Relaxed point defects in PSe (P21/c)

Each is one defect in a periodic cell, named by the atoms that it adds and removes. Nearby atoms may have rearranged, and its site needn't be the most stable one. Unless it was free, the lattice is the bulk crystal's, which may come from another functional.

One interstitial P atom (P33Se32, charge -1), loosely relaxed in r2SCAN+rVV10:
65
Lattice="-6.2172 0 -10.3264 11.1446 -7.3282 -0.0008 -11.1446 -7.3282 0.0008" pbc="T T T"
P -10.144 -4.991 -9.838
P 1.232 -5.023 -9.734
Se -8.767 -3.204 -9.619
Se -8.629 -10.497 -9.488
Se -5.575 -8.851 -9.171
Se -5.47 -1.501 -9.154
Se -0.814 -11.689 -8.651
P -14.962 -7.307 -8.666
P -4.065 -7.195 -8.743
Se -0.674 -4.48 -8.615
Se -10.854 -7.885 -8.431
P -9.167 -6.345 -8.413
P 2.177 -6.303 -8.193
Se 0.466 -7.824 -8.148
P -5.306 -13.221 -7.899
P -5.541 -5.86 -7.824
P 1.82 -9.576 -7.614
P -9.394 -9.457 -7.608
Se -3.972 -11.5 -7.186
P -5.711 -10.018 -7.204
P -5.749 -2.649 -7.204
Se -4.093 -4.231 -7.141
Se -2.941 -8.009 -6.958
P 0.275 -10.927 -6.819
P 0.293 -3.558 -6.789
Se -2.861 -0.874 -6.823
Se -9.341 -5.255 -6.413
Se 1.924 -5.091 -6.275
Se -6.169 -6.95 -5.916
Se 5.161 -6.825 -5.899
P -4.737 -8.704 -5.752
P -4.769 -1.387 -5.702
P -1.496 -5.874 -4.586
P -1.548 -13.277 -4.517
Se -0.198 -7.723 -4.452
Se -11.22 -7.681 -4.395
Se 2.8 -9.632 -4.097
Se -8.143 -9.355 -3.972
P -6.67 -11.078 -3.67
P -6.757 -3.886 -3.672
Se -3.343 -6.476 -3.414
P -0.48 -11.945 -3.15
Se 7.844 -6.607 -3.215
Se -2.203 -10.433 -3.134
P -0.468 -4.613 -3.123
Se -2.127 -3.046 -3.097
P 2.998 -5.128 -2.846
P 4.277 -6.906 -2.654
P -8.132 -5.241 -2.621
P -0.811 -8.751 -2.49
P -0.644 -1.424 -2.466
P 2.69 -8.374 -2.175
Se -5.544 -2.947 -2.037
Se -5.461 -10.35 -1.894
P -8.252 -8.361 -1.918
Se -6.584 -6.801 -1.927
P -2.276 -7.373 -1.632
P 9.072 -7.398 -1.492
Se -0.538 -13.066 -1.151
Se -0.676 -5.797 -1.174
Se 2.48 -11.395 -0.771
Se 5.372 -6.913 -0.76
Se 2.542 -4.224 -0.784
P 3.897 -9.508 -0.721
P -7.211 -9.767 -0.597

One interstitial P atom (P33Se32, charge -3), loosely relaxed in r2SCAN+rVV10:
65
Lattice="-6.2172 0 -10.3264 11.1446 -7.3282 -0.0008 -11.1446 -7.3282 0.0008" pbc="T T T"
P 1.034 -5.019 -9.837
P -10.084 -5.158 -9.713
Se -8.705 -10.589 -9.601
Se -5.013 -9.186 -9.395
Se -8.804 -3.29 -9.399
P -7.538 -7.465 -9.153
Se -5.516 -1.653 -9.127
P -4.235 -7.132 -8.778
P -15.277 -7.228 -8.714
Se -0.837 -4.43 -8.652
Se -11.997 -4.651 -8.627
Se 0.141 -7.822 -8.529
P 1.937 -6.432 -8.443
Se -10.842 -8.025 -8.317
P -9.162 -6.426 -8.148
P -6.14 -6.176 -8.048
P -5.637 -13.261 -7.781
P -9.372 -9.608 -7.644
P 1.439 -9.503 -7.609
P -5.762 -10.046 -7.383
Se -3.719 -4.194 -7.096
P -5.488 -2.913 -7.129
Se -4.189 -11.669 -7.012
Se -14.098 -7.893 -6.906
Se -3.119 -7.835 -6.936
P -0.159 -10.754 -6.787
P 0.268 -3.661 -6.83
Se 1.808 -5.323 -6.436
Se 4.868 -7.093 -5.934
Se -6.308 -6.942 -5.871
P -4.909 -8.697 -5.845
P -4.695 -1.422 -5.742
Se -9.877 -4.543 -5.535
P -1.327 -5.955 -4.746
P -1.321 -13.089 -4.527
Se -11.116 -7.592 -4.385
Se 0.075 -7.709 -4.309
Se -8.114 -9.561 -3.991
Se 3.154 -9.388 -3.888
P -6.402 -3.711 -3.665
P -6.481 -11.101 -3.551
Se -3.202 -6.518 -3.607
Se -2.095 -3.024 -3.462
Se -3.21 -13.804 -3.442
P -0.405 -4.56 -3.319
Se -2.09 -10.325 -3.086
P -0.374 -11.872 -2.947
P -7.853 -5.12 -2.781
P 3.267 -5.171 -2.602
P -0.728 -1.436 -2.576
P -0.695 -8.664 -2.368
Se -6.463 -6.838 -2.165
P -8.212 -8.309 -2.076
P 3.111 -8.348 -1.872
Se 4.753 -6.748 -1.863
Se -5.227 -3.003 -1.866
Se -5.395 -10.184 -1.789
P 8.912 -7.46 -1.656
P -2.224 -7.233 -1.651
Se -0.651 -5.603 -1.261
Se -0.702 -13.213 -1.049
Se 2.709 -11.486 -0.822
Se 2.569 -4.068 -0.731
P -7.216 -9.571 -0.586
P 4.177 -9.743 -0.539

One interstitial P atom (P33Se32, charge +2, atomic moments summing to 0.5 μB), loosely relaxed in r2SCAN+rVV10:
65
Lattice="-6.2172 0 -10.3264 11.1446 -7.3282 -0.0008 -11.1446 -7.3282 0.0008" pbc="T T T"
P 1.088 -5.203 -9.902
Se -8.844 -10.609 -9.69
P -10.452 -5.072 -9.71
Se -8.732 -3.464 -9.452
Se -5.523 -8.786 -9.111
Se -5.453 -1.558 -9.089
P -13.26 -9.324 -9.03
Se -11.361 -8.153 -8.785
Se -0.85 -4.739 -8.805
P -3.884 -7.272 -8.579
P -15.158 -7.203 -8.495
P -8.713 -5.621 -8.478
Se 0.404 -7.994 -8.389
P 2.074 -6.398 -8.356
Se -0.925 -11.69 -8.34
P -9.742 -9.549 -7.902
P -5.624 -13.171 -7.81
P -5.333 -5.845 -7.756
P 1.78 -9.566 -7.54
P -5.865 -9.93 -7.161
P -5.748 -2.727 -7.15
Se -4.245 -11.542 -7.033
Se -3.987 -4.168 -6.963
P 0.086 -3.716 -6.983
Se -2.927 -8.192 -6.755
P 0.32 -10.924 -6.614
Se -3.144 -0.593 -6.523
Se 1.733 -5.184 -6.438
Se -9.29 -5.24 -6.336
Se 4.702 -6.927 -5.961
Se -6.098 -6.853 -5.853
P -4.836 -8.72 -5.652
P -5.046 -1.344 -5.578
P -1.442 -5.893 -4.561
P -1.406 -13.257 -4.5
Se -11.108 -7.679 -4.403
Se -0.015 -7.651 -4.39
Se -8.041 -9.415 -4.046
Se 3.023 -9.534 -3.943
P -6.531 -11.122 -3.738
P -6.483 -3.747 -3.521
Se -3.234 -6.54 -3.343
Se -2.04 -10.386 -3.181
Se 7.988 -6.616 -3.24
P -0.358 -11.934 -3.113
P -0.403 -4.607 -3.128
Se -2.036 -3.015 -3.069
P 3.16 -5.207 -2.847
P -7.915 -5.126 -2.589
P -0.634 -8.736 -2.475
P -0.522 -1.423 -2.464
Se 4.607 -6.815 -2.149
Se -5.286 -10.406 -1.985
P -8.165 -8.303 -2.04
P 2.891 -8.318 -2.008
Se -6.463 -6.804 -1.967
Se 5.767 -10.149 -1.777
P -2.111 -7.389 -1.576
P 9.191 -7.405 -1.5
Se -0.479 -13.035 -1.107
Se -0.566 -5.753 -1.149
P -7.142 -9.832 -0.859
Se 2.516 -4.182 -0.898
Se 2.652 -11.425 -0.638
P 3.959 -9.566 -0.554

One interstitial P atom (P33Se32, charge -2, atomic moments summing to 0.6 μB), loosely relaxed in r2SCAN+rVV10:
65
Lattice="-6.2172 0 -10.3264 11.1446 -7.3282 -0.0008 -11.1446 -7.3282 0.0008" pbc="T T T"
P 1.026 -5.081 -9.829
P -10.193 -5.058 -9.725
Se -8.764 -10.602 -9.61
Se -8.716 -3.329 -9.451
Se -5.16 -9.162 -9.352
Se -5.466 -1.618 -9.135
P -7.603 -7.461 -9.033
P -4.342 -7.115 -8.776
P -15.237 -7.198 -8.68
Se -0.866 -4.528 -8.665
Se -0.828 -11.777 -8.497
Se -10.97 -8.062 -8.468
Se 0.288 -7.911 -8.404
P 1.991 -6.4 -8.383
P -9.336 -6.461 -8.266
P -6.189 -6.13 -7.969
P -5.63 -13.26 -7.763
P -9.465 -9.593 -7.684
P 1.716 -9.518 -7.613
P -5.786 -10.021 -7.286
P -5.494 -2.895 -7.15
Se -3.761 -4.225 -7.101
Se -4.204 -11.651 -6.988
Se -3.137 -7.787 -6.987
Se -14.095 -7.906 -6.865
P 0.199 -3.673 -6.859
P 0.254 -10.84 -6.663
Se 1.797 -5.258 -6.403
Se -9.343 -4.932 -5.971
Se 4.871 -7.081 -5.909
P -4.865 -8.662 -5.812
Se -6.272 -6.911 -5.8
P -4.716 -1.424 -5.732
P -1.37 -5.904 -4.749
P -1.283 -13.132 -4.577
Se -0.033 -7.711 -4.389
Se -11.059 -7.607 -4.403
Se -8.141 -9.503 -3.949
Se 3.059 -9.457 -3.916
P -6.529 -11.074 -3.553
Se -3.258 -6.459 -3.613
P -6.454 -3.731 -3.634
Se -3.147 -13.814 -3.469
Se -2.067 -2.999 -3.385
P -0.419 -4.579 -3.282
Se -2.11 -10.375 -3.101
P -0.361 -11.861 -3.041
P -7.856 -5.144 -2.689
P 3.195 -5.146 -2.643
P -0.658 -1.417 -2.563
P -0.757 -8.654 -2.425
Se -6.451 -6.844 -2.06
P -8.209 -8.31 -1.998
Se 4.673 -6.762 -1.97
P 3.015 -8.339 -1.934
Se -5.286 -2.918 -1.874
Se -5.42 -10.224 -1.774
P 9.01 -7.395 -1.665
P -2.301 -7.253 -1.709
Se -0.696 -5.671 -1.255
Se -0.586 -13.115 -1.137
Se 2.742 -11.477 -0.728
Se 2.544 -4.099 -0.724
P 4.116 -9.652 -0.558
P -7.224 -9.62 -0.541

One interstitial Se atom (P32Se33, charge +2), loosely relaxed in r2SCAN+rVV10:
65
Lattice="-6.2172 0 -10.3264 11.1446 -7.3282 -0.0008 -11.1446 -7.3282 0.0008" pbc="T T T"
P -10.259 -5.025 -9.897
Se -8.911 -3.208 -9.691
Se -8.803 -10.745 -9.591
P 0.688 -4.949 -9.39
Se -5.559 -1.651 -9.305
Se -5.693 -8.932 -9.177
P -15.216 -7.297 -8.836
P -4.183 -7.276 -8.719
Se -0.91 -11.821 -8.64
P -9.161 -6.352 -8.533
Se -10.828 -7.932 -8.438
P 1.816 -6.458 -8.278
P -5.578 -13.234 -8.057
Se 0.168 -7.992 -8.139
Se -1.001 -4.179 -8.141
P -9.317 -9.481 -7.766
P -5.672 -5.95 -7.809
P 1.681 -9.667 -7.659
Se -4.155 -11.637 -7.262
P -5.873 -2.723 -7.284
P -5.846 -10.106 -7.22
Se -4.261 -4.319 -7.053
Se -14.19 -8.09 -6.986
Se -3.063 -8.117 -6.948
P 0.212 -11.062 -6.824
P 0.463 -3.451 -6.576
Se -9.316 -5.318 -6.504
Se 1.828 -5.258 -6.297
Se 4.845 -6.948 -6.162
Se -6.309 -7.056 -5.915
P -4.905 -1.383 -5.852
P -4.862 -8.798 -5.76
P -1.353 -13.329 -4.712
P -1.46 -5.949 -4.654
Se -0.241 -7.843 -4.482
Se -11.013 -7.706 -4.44
Se 2.755 -9.473 -4.06
Se -7.848 -9.712 -3.792
P -6.731 -3.675 -3.714
Se 7.978 -6.744 -3.605
Se -3.357 -6.458 -3.522
Se -2.304 -10.514 -3.272
Se -2.015 -3.113 -3.263
P -0.524 -11.95 -3.21
P -5.96 -10.803 -3.166
P -0.398 -4.735 -3.171
Se 3.699 -6.705 -3.083
P -8.138 -5.016 -2.7
P -0.579 -1.489 -2.569
P -0.939 -8.834 -2.537
Se 5.649 -10.087 -2.052
P 2.509 -8.472 -2.006
P -8.269 -8.268 -2.041
Se -6.659 -6.655 -2.047
P 4.276 -4.976 -1.795
P 9.028 -7.489 -1.744
P -2.361 -7.38 -1.718
Se -5.232 -9.642 -1.376
Se -0.702 -13.091 -1.241
Se -0.706 -5.872 -1.216
Se 2.495 -11.243 -0.772
Se 5.969 -6.104 -0.783
P 3.967 -9.472 -0.709
P -7.261 -9.267 -0.37
Se 2.825 -4.017 -0.411

One interstitial Se atom (P32Se33, charge +4), loosely relaxed in r2SCAN+rVV10:
65
Lattice="-6.2172 0 -10.3264 11.1446 -7.3282 -0.0008 -11.1446 -7.3282 0.0008" pbc="T T T"
P -10.253 -4.961 -9.905
P 0.904 -4.949 -9.681
Se -8.709 -10.609 -9.62
Se -9.107 -3.022 -9.64
Se -1.473 -7.371 -9.414
Se -4.991 -8.92 -9.216
Se -5.521 -1.734 -9.193
P -15.188 -7.365 -8.728
Se -12.132 -4.607 -8.688
P -9.103 -6.242 -8.514
Se -10.766 -7.793 -8.415
Se -0.796 -4.131 -8.439
P -3.444 -7.633 -8.178
P 1.958 -6.201 -8.188
P -4.89 -5.938 -7.982
P -5.583 -13.361 -7.903
P -9.3 -9.404 -7.759
Se 0.217 -7.718 -7.663
P 1.593 -9.866 -7.493
P -5.676 -10.157 -7.401
P -5.669 -2.855 -7.219
Se -4.139 -11.775 -7.09
Se -3.8 -4.2 -7.043
Se -2.989 -0.772 -6.872
P -0.056 -11.126 -6.814
P 0.388 -3.323 -6.688
Se -9.29 -5.088 -6.519
Se -2.809 -8.593 -6.266
Se 1.882 -5.03 -6.257
Se -5.93 -6.9 -6.141
Se 4.825 -7.112 -6.034
P -4.994 -8.905 -5.707
P -4.818 -1.464 -5.735
P -1.599 -13.159 -4.58
P -1.356 -5.773 -4.487
Se -11.26 -7.536 -4.416
Se 0.035 -7.557 -4.18
Se -8.154 -9.499 -4.086
Se 2.934 -9.482 -4.118
P -6.577 -3.737 -3.78
P -6.587 -11.112 -3.651
Se -3.246 -6.414 -3.416
Se 7.779 -6.487 -3.335
P -0.523 -11.827 -3.216
Se -2.169 -10.223 -3.213
Se -2.117 -2.921 -3.077
P -0.452 -4.465 -2.975
P -7.955 -5.215 -2.844
P 3.028 -5.069 -2.714
P -0.684 -1.254 -2.456
P -0.779 -8.654 -2.331
Se -6.496 -6.858 -2.335
Se 4.418 -6.831 -2.156
P 2.753 -8.402 -2.112
P -8.256 -8.318 -2.119
Se -5.432 -2.944 -2.01
Se -5.412 -10.244 -1.925
P -2.276 -7.243 -1.559
P 8.97 -7.242 -1.567
Se -0.675 -12.888 -1.186
Se -0.719 -5.649 -1.029
Se 2.525 -11.614 -0.879
P 3.866 -9.803 -0.798
P -7.166 -9.578 -0.675
Se 2.612 -4.065 -0.704

One interstitial Se atom (P32Se33, charge -2), loosely relaxed in r2SCAN+rVV10:
65
Lattice="-6.2172 0 -10.3264 11.1446 -7.3282 -0.0008 -11.1446 -7.3282 0.0008" pbc="T T T"
P 0.919 -4.941 -9.813
Se -8.857 -10.475 -9.631
P -10.02 -5.195 -9.625
Se -4.914 -9.137 -9.377
Se -8.892 -3.238 -9.403
Se -7.525 -7.509 -9.191
Se -5.539 -1.684 -9.135
P -15.169 -7.361 -8.711
P -3.939 -7.211 -8.707
Se -11.996 -4.703 -8.656
Se 0.102 -7.769 -8.57
P 1.895 -6.377 -8.486
Se -0.856 -4.359 -8.522
Se -10.778 -7.893 -7.987
P -9.033 -6.361 -7.996
P -5.664 -6.001 -7.949
P -5.51 -13.329 -7.847
P -9.329 -9.6 -7.565
P 1.347 -9.452 -7.597
P -5.636 -10.096 -7.401
Se -4.062 -11.729 -7.09
Se -4.015 -4.345 -7.087
P -5.699 -2.854 -7.147
Se -2.939 -0.793 -6.882
P -0.273 -10.724 -6.839
Se -2.929 -8.007 -6.85
P 0.331 -3.649 -6.734
Se 1.873 -5.327 -6.451
Se 4.923 -7.087 -5.974
Se -6.185 -7.005 -5.958
P -4.799 -8.779 -5.838
P -4.76 -1.489 -5.726
Se -9.978 -4.507 -5.602
P -1.32 -5.865 -4.775
P -1.378 -13.122 -4.549
Se 0.042 -7.649 -4.351
Se -11.155 -7.608 -4.306
Se -8.074 -9.577 -4.028
Se 3.146 -9.375 -3.902
Se -3.229 -6.427 -3.704
P -6.462 -3.735 -3.669
P -6.437 -11.114 -3.575
Se -3.286 -13.814 -3.476
Se -2.143 -2.998 -3.389
P -0.442 -4.518 -3.276
Se -2.136 -10.295 -3.211
P -0.445 -11.856 -2.993
P -7.915 -5.14 -2.795
P 3.309 -5.187 -2.619
P -0.809 -1.385 -2.483
P -0.772 -8.635 -2.443
Se -6.475 -6.83 -2.216
P -8.196 -8.331 -2.109
P 3.11 -8.366 -1.875
Se 4.765 -6.782 -1.858
Se -5.262 -3.073 -1.872
Se -5.349 -10.164 -1.834
P -2.323 -7.205 -1.763
P 8.792 -7.405 -1.633
Se -0.711 -5.603 -1.291
Se -0.85 -13.129 -1.048
Se 2.667 -11.51 -0.833
Se 2.63 -4.077 -0.747
P -7.165 -9.568 -0.625
P 4.164 -9.786 -0.542

One interstitial Se atom (P32Se33, charge -4), loosely relaxed in r2SCAN+rVV10:
65
Lattice="-6.2172 0 -10.3264 11.1446 -7.3282 -0.0008 -11.1446 -7.3282 0.0008" pbc="T T T"
Se -4.565 -8.682 -9.886
P 0.976 -5.113 -9.766
P -10.598 -4.996 -9.797
Se -9.138 -3.247 -9.736
Se -8.833 -10.625 -9.479
Se -5.454 -1.408 -9.209
Se -0.97 -4.611 -8.693
P -9.359 -6.298 -8.56
P -15.044 -7.188 -8.498
P -3.641 -7.181 -8.514
Se -1.146 -11.716 -8.415
Se -10.986 -7.908 -8.387
Se 0.152 -7.886 -8.255
P 1.888 -6.385 -8.252
Se -7.238 -8.162 -8.204
P -5.499 -6.107 -7.811
P 1.579 -9.587 -7.722
P -5.226 -13.027 -7.574
P -9.559 -9.551 -7.568
P -5.764 -2.76 -7.362
Se -4.034 -4.185 -7.281
P -6.301 -9.88 -7.079
P -0.021 -3.628 -6.898
P 0.189 -10.971 -6.746
Se -2.957 -8.33 -6.68
Se -3.009 -0.927 -6.72
Se -9.308 -5.224 -6.532
Se -3.785 -11.871 -6.412
Se 1.612 -5.159 -6.344
Se 4.843 -7.024 -5.991
P -5.028 -8.861 -5.704
P -4.981 -1.523 -5.743
Se -5.703 -6.685 -5.6
P -1.309 -13.293 -4.594
P -1.51 -6.025 -4.566
Se -0.001 -7.726 -4.357
Se -11.04 -7.738 -4.322
Se 2.975 -9.535 -4.156
Se -7.935 -9.45 -4.101
P -6.638 -3.856 -3.763
P -6.362 -11.006 -3.596
Se -3.172 -13.926 -3.452
Se -3.24 -6.709 -3.273
P -0.435 -4.703 -3.173
Se -2.078 -3.11 -3.174
P -0.383 -11.991 -3.078
Se -2.063 -10.434 -3.117
P 3.324 -5.098 -2.771
P -8.048 -5.186 -2.694
P -0.634 -1.499 -2.451
P -0.593 -8.808 -2.443
P 2.935 -8.248 -2.177
Se 4.729 -6.77 -2.085
Se -5.406 -3.029 -2.128
P -8.24 -8.375 -2.023
Se -6.581 -6.814 -2.043
Se -5.372 -10.198 -1.706
P 9.005 -7.451 -1.632
P -2.048 -7.45 -1.499
Se -0.61 -13.15 -1.117
Se -0.562 -5.76 -1.135
Se 2.556 -11.416 -0.786
Se 2.563 -4.14 -0.834
P 3.883 -9.521 -0.646
P -7.247 -9.639 -0.549

One interstitial Se atom (P32Se33, charge +1, atomic moments summing to 0.6 μB), loosely relaxed in r2SCAN+rVV10:
65
Lattice="-6.2172 0 -10.3264 11.1446 -7.3282 -0.0008 -11.1446 -7.3282 0.0008" pbc="T T T"
P -10.34 -4.978 -9.901
Se -8.976 -3.172 -9.733
Se -8.761 -10.695 -9.548
P 0.847 -5.03 -9.416
Se -5.723 -1.552 -9.269
Se -5.754 -8.912 -9.168
P -15.319 -7.239 -8.836
P -4.243 -7.249 -8.776
Se -0.931 -11.757 -8.57
P -9.216 -6.342 -8.591
Se -10.883 -7.919 -8.476
Se -0.969 -4.301 -8.274
P 1.92 -6.435 -8.129
P -5.638 -13.195 -7.964
Se 0.237 -7.936 -8.02
P -5.699 -5.91 -7.83
P 1.717 -9.65 -7.659
P -9.396 -9.47 -7.729
P -5.915 -2.695 -7.285
Se -4.198 -11.595 -7.223
P -5.872 -10.044 -7.18
Se -4.269 -4.266 -7.143
Se -14.235 -8.061 -7.034
Se -3.073 -8.072 -7.03
P 0.271 -11.047 -6.79
P 0.324 -3.454 -6.639
Se -9.268 -5.321 -6.548
Se 1.815 -5.158 -6.226
Se 4.849 -6.922 -6.055
Se -6.282 -7.001 -5.911
P -4.918 -1.376 -5.856
P -4.827 -8.741 -5.765
P -1.26 -13.367 -4.713
P -1.435 -6.015 -4.68
Se -0.315 -7.961 -4.504
Se -10.864 -7.705 -4.499
Se 2.716 -9.505 -4.051
Se -7.769 -9.723 -3.807
Se 8.112 -6.919 -3.653
P -6.732 -3.664 -3.721
Se -3.362 -6.425 -3.554
Se -1.888 -3.144 -3.348
P -0.504 -11.974 -3.176
Se -2.342 -10.604 -3.207
P -0.337 -4.827 -3.204
P -6.037 -10.958 -2.999
Se 3.618 -6.633 -3.042
P -8.08 -5.028 -2.671
P -0.404 -1.559 -2.666
P -1.013 -8.871 -2.511
Se 5.646 -10.002 -2.101
P -8.252 -8.245 -2.101
Se -6.599 -6.676 -2.061
P 2.479 -8.403 -2.044
P 9.172 -7.641 -1.78
P -2.435 -7.387 -1.734
P 4.159 -5.041 -1.559
Se -0.663 -13.176 -1.243
Se -5.348 -9.724 -1.24
Se -0.74 -5.916 -1.24
Se 6.513 -6.072 -0.862
P 3.951 -9.405 -0.754
Se 2.605 -11.266 -0.72
Se 2.483 -3.888 -0.565
P -7.421 -9.274 -0.362

One interstitial Se atom (P32Se33, charge +3, atomic moments summing to 0.6 μB), loosely relaxed in r2SCAN+rVV10:
65
Lattice="-6.2172 0 -10.3264 11.1446 -7.3282 -0.0008 -11.1446 -7.3282 0.0008" pbc="T T T"
P -10.249 -4.939 -9.874
P 0.916 -4.859 -9.655
Se -9.156 -2.955 -9.688
Se -8.649 -10.552 -9.619
Se -1.611 -7.219 -9.426
Se -5.043 -8.938 -9.198
Se -5.56 -1.692 -9.217
P -15.193 -7.359 -8.739
Se -12.132 -4.597 -8.658
P -9.069 -6.16 -8.462
Se -10.67 -7.772 -8.364
Se -0.708 -4.026 -8.326
P -3.521 -7.592 -8.19
P 1.972 -6.179 -8.226
P -5.002 -5.945 -7.959
P -5.573 -13.351 -7.902
P -9.136 -9.343 -7.742
Se 0.162 -7.639 -7.72
P 1.51 -9.712 -7.565
P -5.677 -10.162 -7.357
P -5.724 -2.836 -7.262
Se -4.128 -11.771 -7.067
Se -3.863 -4.199 -7.103
Se -3.001 -0.801 -6.894
P -0.052 -11.047 -6.817
P 0.572 -3.268 -6.634
Se -9.298 -5.003 -6.484
Se -2.836 -8.536 -6.287
Se 2.008 -5.037 -6.284
Se -5.998 -6.925 -6.099
Se 4.846 -7.095 -6.024
P -4.844 -1.484 -5.763
P -4.996 -8.901 -5.666
P -1.558 -13.145 -4.595
P -1.353 -5.806 -4.491
Se -11.26 -7.553 -4.427
Se 0.042 -7.584 -4.197
Se -8.123 -9.552 -4.051
Se 2.875 -9.546 -4.122
P -6.68 -3.843 -3.822
P -6.527 -11.138 -3.614
Se 7.782 -6.476 -3.403
Se -3.237 -6.438 -3.391
P -0.517 -11.841 -3.179
Se -2.159 -10.237 -3.177
Se -2.114 -2.961 -3.128
P -0.426 -4.489 -3.009
P -8.053 -5.285 -2.839
P 3.109 -5.14 -2.717
P -0.719 -1.278 -2.479
P -0.75 -8.659 -2.328
Se -6.553 -6.888 -2.271
Se 4.502 -6.918 -2.258
P -8.278 -8.381 -2.082
P 2.8 -8.448 -2.121
Se -5.465 -3.059 -2.092
Se -5.402 -10.24 -1.868
P 8.917 -7.271 -1.614
P -2.238 -7.246 -1.541
Se -0.707 -12.95 -1.179
Se -0.685 -5.641 -1.043
Se 2.497 -11.617 -0.881
P 3.9 -9.855 -0.809
Se 2.648 -4.171 -0.698
P -7.192 -9.639 -0.634

One interstitial Se atom (P32Se33, charge -1, atomic moments summing to 0.6 μB), relaxed in r2SCAN+rVV10:
65
Lattice="-6.2172 0 -10.3264 11.1446 -7.3282 -0.0008 -11.1446 -7.3282 0.0008" pbc="T T T"
P 0.99 -5.163 -9.873
P -10.252 -5.08 -9.652
Se -8.899 -10.619 -9.613
Se -8.727 -3.385 -9.475
Se -4.984 -8.875 -9.312
Se -5.518 -1.583 -9.148
Se -7.717 -7.424 -8.843
Se -0.954 -4.688 -8.8
Se -11.248 -8.149 -8.65
P -15.183 -7.229 -8.663
P -3.631 -7.223 -8.549
Se -0.83 -11.738 -8.376
Se 0.3 -7.969 -8.401
P 1.955 -6.409 -8.364
P -9.553 -6.528 -8.14
P -5.581 -13.225 -7.852
P -9.769 -9.622 -7.751
P -5.21 -5.841 -7.833
P 1.775 -9.549 -7.634
P -5.744 -9.918 -7.396
P -5.677 -2.735 -7.177
Se -4.186 -11.586 -7.107
Se -3.864 -4.125 -7.083
P -0.032 -3.759 -6.959
Se -14.132 -8.005 -6.816
Se -2.805 -8.245 -6.705
P 0.39 -10.881 -6.597
Se 1.644 -5.237 -6.422
Se -9.124 -5.011 -6.147
Se 4.853 -6.972 -5.961
Se -5.9 -6.798 -5.86
P -4.813 -8.759 -5.769
P -4.836 -1.356 -5.696
P -1.443 -5.922 -4.657
P -1.331 -13.124 -4.586
Se -11.091 -7.586 -4.427
Se -0.017 -7.659 -4.273
Se -8.089 -9.473 -4.068
Se 3.032 -9.436 -3.927
P -6.534 -11.088 -3.629
P -6.535 -3.744 -3.634
Se -3.188 -13.799 -3.471
Se -3.302 -6.512 -3.513
Se -2.099 -2.976 -3.334
P -0.471 -4.584 -3.22
P -0.401 -11.845 -3.066
Se -2.133 -10.355 -3.1
P 3.169 -5.161 -2.738
P -7.95 -5.128 -2.669
P -0.669 -1.384 -2.569
P -0.784 -8.657 -2.364
P -8.233 -8.329 -2.084
Se -6.515 -6.825 -2.116
Se 4.657 -6.752 -2.02
P 3.001 -8.323 -1.932
Se -5.309 -2.948 -1.904
Se -5.439 -10.263 -1.831
P 8.998 -7.365 -1.674
P -2.331 -7.274 -1.608
Se -0.766 -5.634 -1.2
Se -0.617 -13.071 -1.144
Se 2.466 -4.105 -0.851
Se 2.711 -11.458 -0.689
P -7.259 -9.652 -0.631
P 4.115 -9.656 -0.582

One interstitial Se atom (P32Se33, charge -3, atomic moments summing to 0.5 μB), loosely relaxed in r2SCAN+rVV10:
65
Lattice="-6.2172 0 -10.3264 11.1446 -7.3282 -0.0008 -11.1446 -7.3282 0.0008" pbc="T T T"
P 0.998 -5.131 -9.781
P -10.567 -4.979 -9.82
Se -4.601 -8.918 -9.688
Se -9.102 -3.237 -9.707
Se -8.837 -10.632 -9.485
Se -5.462 -1.444 -9.22
Se -0.959 -4.617 -8.742
P -15.08 -7.181 -8.565
P -9.349 -6.279 -8.571
P -3.688 -7.254 -8.526
Se -1.123 -11.715 -8.437
Se -10.973 -7.904 -8.422
Se 0.164 -7.889 -8.259
P 1.897 -6.395 -8.247
Se -7.227 -8.1 -8.122
P -5.505 -6.115 -7.802
P -5.318 -13.065 -7.661
P 1.581 -9.593 -7.694
P -9.631 -9.588 -7.59
P -5.711 -2.785 -7.354
Se -3.97 -4.193 -7.284
P -6.188 -9.82 -7.108
P -0.069 -3.648 -6.909
Se -2.991 -0.85 -6.772
P 0.166 -10.966 -6.739
Se -3.899 -11.754 -6.618
Se -2.928 -8.282 -6.631
Se -9.349 -5.234 -6.53
Se 1.594 -5.155 -6.354
Se 4.851 -7.04 -5.998
P -4.927 -1.503 -5.769
P -4.935 -8.788 -5.639
Se -5.686 -6.649 -5.571
P -1.368 -13.278 -4.588
P -1.49 -6.005 -4.519
Se -11.102 -7.727 -4.37
Se -0.001 -7.722 -4.35
Se -8.025 -9.501 -4.054
Se 2.964 -9.492 -4.091
P -6.589 -3.783 -3.746
P -6.424 -11.078 -3.613
Se 7.936 -6.601 -3.433
Se -3.208 -6.69 -3.213
P -0.399 -11.99 -3.095
Se -2.059 -10.417 -3.102
P -0.412 -4.685 -3.133
Se -2.075 -3.114 -3.142
P -8.009 -5.164 -2.741
P 3.271 -5.144 -2.745
P -0.647 -1.472 -2.47
P -0.57 -8.811 -2.432
P -8.222 -8.352 -2.077
P 2.912 -8.284 -2.121
Se -6.541 -6.818 -2.123
Se 4.691 -6.809 -2.089
Se -5.395 -2.965 -2.091
Se -5.381 -10.224 -1.787
P 8.998 -7.44 -1.622
P -2.006 -7.454 -1.462
Se -0.61 -13.143 -1.128
Se -0.521 -5.76 -1.108
Se 2.597 -11.494 -0.79
Se 2.571 -4.121 -0.821
P -7.223 -9.631 -0.607
P 3.859 -9.558 -0.583
